Relaxed crystal structures

Sb2O3 (I-43m), relaxed in PBE:
{"group": "I-43m", "cell": {"a": 8.598}, "sites": [["Sb", "8c", 0.1473, 0.1473, 0.1473], ["O", "12e", 0.2472, 0, 0]]}

Sb2O3 (Cmme), relaxed in PBE:
{"group": "Cmme", "cell": {"a": 4.261, "b": 15.533, "c": 8.126}, "sites": [["Sb", "8m", 0, 0.128, 0.1634], ["O", "4g", 0, 0.25, 0.2243], ["O", "8m", 0, 0.1286, 0.914]]}

Sb2O3 (Imm2), relaxed in PBE:
{"group": "Imm2", "cell": {"a": 18.69, "b": 4.247, "c": 6.101}, "sites": [["Sb", "4c", 0.1301, 0, 0.1845], ["Sb", "4c", 0.3224, 0, 0.2733], ["O", "4c", 0.1669, 0, 0.8742], ["O", "4c", 0.2197, 0, 0.3571], ["O", "4c", 0.3593, 0, 0.5878]]}

Sb2O3 (R-3m), relaxed in PBE:
{"group": "R-3m", "cell": {"a": 8.05, "c": 22.377}, "sites": [["Sb", "6c", 0, 0, 0.1018], ["Sb", "18h", 0.1503, 0.8497, 0.236], ["O", "18h", 0.8773, 0.1227, 0.2594], ["O", "18h", 0.1246, 0.8754, 0.1478]]}
